Relaxed structures: BaSnO3/PbZr0.75Sn0.25O3 on BaSnO3(001)

Each layer is strained to the substrate's lattice, and an alloy is one ordered cell. In a superlattice, the layers' middles were held while the interfaces relaxed.

A superlattice of the two layers (Ba11O72Pb13Sn14Zr10), relaxed in r2SCAN:
120
Lattice="5.842 0 0 0 5.842 0 0.0133 -0.0227 49.3917" pbc="T T T"
Sn 5.831 5.841 0.009
O 4.311 1.404 0.133
O 4.411 4.378 0.102
O 0.089 0.012 2.086
Ba 2.919 0.017 2.098
O 2.84 2.929 2.089
Ba 5.841 2.924 2.091
Sn 0.004 0.005 4.143
O 4.389 1.474 4.109
Sn 2.913 2.927 4.144
O 4.371 4.397 4.104
O 1.467 1.457 4.179
O 1.447 4.377 4.182
Ba 2.922 0.003 6.204
O 5.817 0.003 6.205
O 2.945 2.925 6.204
Ba 5.84 2.923 6.203
Sn 5.842 0 8.263
O 1.46 1.461 8.263
O 4.381 1.46 8.263
Sn 2.921 2.921 8.263
O 1.461 4.382 8.263
O 4.382 4.381 8.263
Ba 2.921 0 10.328
O 5.842 0 10.328
O 2.921 2.921 10.328
Ba 5.842 2.921 10.328
Sn 5.842 0 12.394
O 1.46 1.461 12.394
O 4.381 1.46 12.394
Sn 2.921 2.921 12.394
O 1.461 4.382 12.394
O 4.382 4.381 12.394
Ba 2.921 0 14.46
O 5.842 0 14.46
O 2.921 2.921 14.46
Ba 5.842 2.921 14.46
Sn 0.004 -0.002 16.516
O 1.462 1.458 16.504
O 4.385 1.462 16.541
Sn 2.918 2.919 16.517
O 1.461 4.38 16.501
O 4.381 4.381 16.532
Ba 2.92 -0.006 18.582
O 2.873 2.926 18.576
Ba 5.844 2.917 18.561
O 0.049 5.829 18.575
Sn 5.818 0.001 20.63
O 4.413 1.485 20.58
Sn 2.934 2.895 20.633
O 4.398 4.367 20.568
O 1.45 1.474 20.66
O 1.502 4.415 20.712
Pb 2.707 5.609 22.631
Ba 5.813 2.897 22.65
O 2.991 3.056 22.682
O 0.046 5.799 22.678
O 1.756 4.642 24.618
O 1.263 1.666 24.702
Zr 5.823 0.005 24.774
Zr 2.897 2.854 24.789
O 4.235 1.293 24.866
O 4.635 4.145 24.929
Pb 5.765 3.054 26.847
O 0.357 5.642 26.829
Pb 2.784 5.605 26.794
O 2.648 3.124 26.857
O 4.295 1.389 28.639
O 4.532 4.236 28.629
Zr 5.807 0.063 28.886
Sn 2.94 2.914 28.902
O 1.397 1.567 29.116
O 1.636 4.509 29.168
Pb 2.83 -0.005 30.894
O 3.328 2.951 30.925
Pb 0.008 3.081 30.896
O 5.502 5.7 30.922
O 1.258 1.66 32.687
O 1.672 4.577 32.683
Zr 5.847 -0.009 32.98
Zr 2.926 2.912 32.98
O 4.18 1.248 33.277
O 4.594 4.165 33.273
O 0.399 0.022 35.034
O 2.535 2.948 35.049
Pb 5.793 2.854 35.046
Pb 2.971 5.771 35.052
O 4.255 1.34 36.774
O 4.495 4.243 36.771
Zr 5.849 -0.012 37.083
Sn 2.928 2.909 37.083
O 1.361 1.575 37.395
O 1.601 4.477 37.391
Pb 2.885 0.047 39.114
O 3.321 2.869 39.116
Pb 0.064 2.964 39.119
O 5.457 5.796 39.131
O 1.23 1.668 40.915
O 1.654 4.556 40.902
Zr 2.958 2.917 41.169
Zr 5.843 5.798 41.168
O 4.149 1.212 41.432
O 4.576 4.168 41.452
O 2.554 2.793 43.247
Pb 3.027 0.035 43.263
O 0.301 0.157 43.25
Pb 0.107 2.667 43.277
O 4.139 1.226 45.09
O 4.518 4.194 45.104
Sn 2.925 2.908 45.272
Zr 0.047 5.725 45.294
O 1.241 1.658 45.494
O 1.635 4.499 45.478
Pb 3.095 0.204 47.343
O 3.131 2.71 47.305
O 5.554 0.171 47.355
Pb 0.12 2.704 47.376
O 1.371 1.512 49.279
O 1.483 4.417 49.319
Zr 2.954 2.953 49.38
